Relaxed structures: P-3m1 MgBr2(0001) on Fm-3m SrO(100)

12 cells of MgBr2(0001) on 11 of SrO(100), with [11-20] along [01-2]; the film is strained by +0.8% and −4.8% in the plane and +1.5% along its normal. The learned potential PET-MAD placed the film on the substrate, for up to three pairs of terminations. DFT then relaxed up to 6 Å on each side of the interface, with the rest of the substrate held and the rest of the film rigid, and the same atoms of each slab alone.

The strained slab of P-3m1 MgBr2(0001) alone (72 Br and 36 Mg atoms), relaxed in r2SCAN+rVV10:
108
Lattice="3.6408 10.9224 0 -10.9224 7.2816 0 0 0 28.8" pbc="T T F"
Br -2.28 2.839 6.511
Br -4.707 5.57 6.511
Br -1.066 6.48 6.511
Br -10.775 7.39 6.511
Br -7.134 8.3 6.511
Br -3.494 9.21 6.511
Br 0.147 10.121 6.511
Br -9.562 11.031 6.511
Br -5.921 11.941 6.511
Br -2.28 12.851 6.511
Br -8.348 14.672 6.511
Br -4.707 15.582 6.511
Mg -0.242 2.235 8.045
Mg -2.669 4.966 8.045
Mg 0.971 5.876 8.045
Mg -8.737 6.786 8.045
Mg -5.097 7.697 8.045
Mg -1.456 8.607 8.045
Mg 2.185 9.517 8.045
Mg -7.524 10.427 8.045
Mg -3.883 11.337 8.045
Mg -0.242 12.248 8.045
Mg -6.31 14.068 8.045
Mg -2.669 14.978 8.045
Br -4.271 3.448 9.569
Br -0.63 4.358 9.569
Br -6.698 6.179 9.569
Br -3.058 7.089 9.569
Br 0.583 7.999 9.569
Br -9.126 8.909 9.569
Br -5.485 9.82 9.569
Br -1.844 10.73 9.569
Br 1.797 11.64 9.569
Br -7.912 12.55 9.569
Br -4.271 13.46 9.569
Br -6.698 16.191 9.569
Br -2.216 2.849 12.872
Br -4.643 5.58 12.872
Br -1.002 6.49 12.872
Br -10.711 7.4 12.872
Br -7.07 8.31 12.872
Br -3.429 9.22 12.872
Br 0.212 10.13 12.872
Br -9.497 11.041 12.872
Br -5.856 11.951 12.872
Br -2.216 12.861 12.872
Br -8.284 14.682 12.872
Br -4.643 15.592 12.872
Mg -0.18 2.244 14.396
Mg -2.607 4.975 14.396
Mg 1.034 5.885 14.396
Mg -8.675 6.795 14.396
Mg -5.034 7.705 14.396
Mg -1.394 8.616 14.396
Mg 2.247 9.526 14.396
Mg -7.462 10.436 14.396
Mg -3.821 11.346 14.396
Mg -0.18 12.256 14.396
Mg -6.248 14.077 14.396
Mg -2.607 14.987 14.396
Br -4.213 3.458 15.918
Br -0.573 4.368 15.918
Br -6.641 6.188 15.918
Br -3 7.098 15.918
Br 0.641 8.008 15.918
Br -9.068 8.919 15.918
Br -5.427 9.829 15.918
Br -1.786 10.739 15.918
Br 1.855 11.649 15.918
Br -7.854 12.56 15.918
Br -4.213 13.47 15.918
Br -6.641 16.2 15.918
Br -2.164 2.851 19.23
Br -4.591 5.581 19.23
Br -0.95 6.492 19.23
Br -10.659 7.402 19.23
Br -7.018 8.312 19.23
Br -3.377 9.222 19.23
Br 0.263 10.132 19.23
Br -9.445 11.043 19.23
Br -5.805 11.953 19.23
Br -2.164 12.863 19.23
Br -8.232 14.683 19.23
Br -4.591 15.594 19.23
Mg -0.129 2.246 20.756
Mg -2.556 4.977 20.756
Mg 1.085 5.887 20.756
Mg -8.624 6.797 20.756
Mg -4.983 7.707 20.756
Mg -1.342 8.617 20.756
Mg 2.298 9.528 20.756
Mg -7.41 10.438 20.756
Mg -3.77 11.348 20.756
Mg -0.129 12.258 20.756
Mg -6.197 14.079 20.756
Mg -2.556 14.989 20.756
Br -4.156 3.461 22.289
Br -0.516 4.371 22.289
Br -6.584 6.191 22.289
Br -2.943 7.102 22.289
Br 0.698 8.012 22.289
Br -9.011 8.922 22.289
Br -5.37 9.832 22.289
Br -1.729 10.742 22.289
Br 1.912 11.653 22.289
Br -7.797 12.563 22.289
Br -4.156 13.473 22.289
Br -6.584 16.204 22.289
